Relaxed point defects in Ba3Zn5In2O11 (F-43m)

Each is one defect in a periodic cell, named by the atoms that it adds and removes. Nearby atoms may have rearranged, and its site needn't be the most stable one. Unless it was free, the lattice is the bulk crystal's, which may come from another functional.

In in place of one Zn atom (Ba12In9O44Zn19, charge +1), relaxed in r2SCAN:
84
Lattice="-6.6784 -6.6784 0 6.6784 -6.6784 0 0 0 13.3569" pbc="T T T"
O -2.214 -8.89 0.026
O 2.222 -4.46 0.032
Zn 1.118 -7.738 1.05
Zn -3.29 -3.318 1.028
Zn -1.104 -5.561 1.1
O 4.549 -8.79 2.122
O -4.508 -4.611 2.069
In -2.24 -8.881 2.187
O -0.048 -8.846 2.161
O -2.191 -6.723 2.195
O 2.195 -6.643 2.216
O 0.025 -4.45 2.203
In 2.198 -4.465 2.193
O -2.244 -11.1 2.264
O 2.225 -2.238 2.253
Ba -0.004 -0.088 2.728
In 1.131 -10.018 3.337
Zn 3.382 -7.697 3.323
Zn -1.098 -3.339 3.338
Zn -3.297 -5.66 3.353
Ba -0.005 -6.59 3.947
O -2.244 -8.936 4.411
O 2.225 -4.44 4.422
O -0.048 -11.19 4.514
O -4.483 -6.714 4.46
O 4.487 -6.634 4.48
In 4.438 -4.476 4.488
O 0.025 -2.228 4.473
In 2.198 -2.214 4.483
O 2.171 -8.748 4.605
O -2.129 -4.568 4.554
Zn -5.561 -5.619 5.626
Zn -3.289 -3.361 5.647
Zn -1.102 -1.116 5.576
O -4.457 -8.897 6.644
O 4.464 -4.466 6.649
O 2.198 -11.132 6.709
Ba -2.735 -6.693 6.708
O -0.006 -6.676 6.685
Ba 2.743 -6.687 6.71
Ba 0.011 -3.934 6.711
O -2.199 -2.208 6.727
O -0.011 -0.021 6.708
Ba -0.022 -9.414 6.78
Zn 5.555 -5.575 7.797
Zn 3.335 -3.348 7.783
Zn 1.118 -1.131 7.798
O -2.113 -8.793 8.786
O 2.114 -4.572 8.794
O 0.026 -11.155 8.901
O 2.24 -8.929 8.917
O 4.46 -6.718 8.899
O -4.463 -6.647 8.883
In -4.478 -4.479 8.89
O -2.254 -4.433 8.919
In -2.205 -2.207 8.891
O -0.032 -2.222 8.896
Ba 0.001 -6.659 9.44
Zn -1.1 -10.017 10.017
Zn -3.338 -7.766 10.012
Zn 3.341 -5.59 10.021
Zn 1.101 -3.339 10.016
Ba 0 -0.019 10.592
O 2.239 -11.106 11.114
O 0.026 -8.88 11.131
In 2.2 -8.877 11.141
O 4.424 -8.925 11.113
O 2.215 -6.71 11.15
O -2.218 -6.639 11.133
In -2.205 -4.471 11.141
O -0.033 -4.457 11.136
O -2.112 -11.242 11.247
O -4.564 -8.786 11.239
Zn -1.122 -7.78 12.237
Zn 1.118 -5.547 12.235
Zn -3.342 -10.008 12.25
Ba -0.022 -10.621 13.252
O 2.197 -8.903 13.323
Ba -3.936 -6.67 13.321
O -0.011 -6.656 13.326
Ba 3.943 -6.664 13.324
O 6.673 -6.68 13.346
O -2.2 -4.47 13.305
Ba 0.011 -2.745 13.321

In in place of one Zn atom (Ba12In9O44Zn19, charge -1), loosely relaxed in r2SCAN:
84
Lattice="-6.6784 -6.6784 0 6.6784 -6.6784 0 0 0 13.3569" pbc="T T T"
O -2.192 -8.914 0.028
O 0.008 -6.686 0.008
Ba 3.927 -6.709 0.029
O 2.216 -4.468 0.029
Ba -0.02 -2.755 0.01
Zn 1.116 -7.805 1.122
Zn -1.12 -5.579 1.115
Zn -3.361 -3.383 1.121
O -4.681 -4.919 1.733
O -2.065 -2.068 2.065
In -2.203 -8.889 2.206
O -0.025 -8.922 2.233
O -2.198 -6.723 2.23
O 2.204 -6.648 2.232
O 0.023 -4.46 2.214
In 2.197 -4.48 2.207
O 4.422 -4.433 2.243
O 2.245 -2.256 2.237
Ba -0.008 -0.048 2.692
In 1.423 -10.018 3.338
Zn -3.375 -5.55 3.281
Zn -1.151 -3.339 3.338
Zn 3.303 -7.806 3.393
Ba -0.008 -6.63 3.983
O -0.026 -11.112 4.443
O -2.258 -8.923 4.431
O -4.476 -6.707 4.443
O 4.48 -6.633 4.445
O 2.245 -4.422 4.439
In -2.204 -11.145 4.468
O 0.023 -2.217 4.462
In 2.196 -2.198 4.468
O -2.064 -4.611 4.611
O 1.999 -8.437 4.941
Zn 1.111 -12.232 5.555
Zn 3.317 -9.975 5.553
Zn 5.556 -7.778 5.561
O -2.191 -11.12 6.647
O -4.462 -8.888 6.647
Ba -2.751 -6.648 6.646
O 2.209 -11.13 6.716
Ba 0.011 -9.367 6.707
O -6.672 -6.672 6.67
Ba 2.726 -6.625 6.71
Ba -0.02 -3.923 6.666
O -2.194 -2.225 6.718
O -0.057 -6.622 6.754
Zn -1.097 -12.236 7.782
Zn -3.329 -10.005 7.775
Zn -5.566 -7.786 7.783
O -2.106 -8.789 8.801
O 2.13 -4.554 8.804
O 0.041 -11.143 8.898
O 2.246 -8.918 8.933
In 4.472 -8.882 8.875
O 4.487 -6.708 8.897
O -4.461 -6.645 8.887
In -4.468 -4.47 8.877
O -2.246 -4.429 8.934
O -0.027 -2.212 8.891
Ba -0.008 -6.662 9.437
Zn -1.085 -10.018 10.017
Zn -3.333 -7.762 10.014
Zn 3.346 -5.595 10.019
Zn 1.095 -3.34 10.017
Ba -0.009 -0.017 10.594
O 0.041 -8.892 11.136
O 2.217 -6.713 11.146
O -2.191 -6.649 11.135
O -0.028 -4.468 11.142
O -4.433 -4.44 11.098
O -2.246 -2.249 11.097
O -2.107 -11.247 11.232
In 2.21 -8.887 11.154
O -4.549 -8.803 11.229
In -2.207 -4.474 11.156
Zn -1.096 -7.798 12.251
Zn 1.113 -5.572 12.251
Zn 3.348 -3.351 12.258
Ba 0.011 -10.665 13.326
O 2.211 -8.906 13.316
Ba -3.951 -6.731 13.323
O 6.621 -6.733 13.276
O -2.193 -4.455 13.314
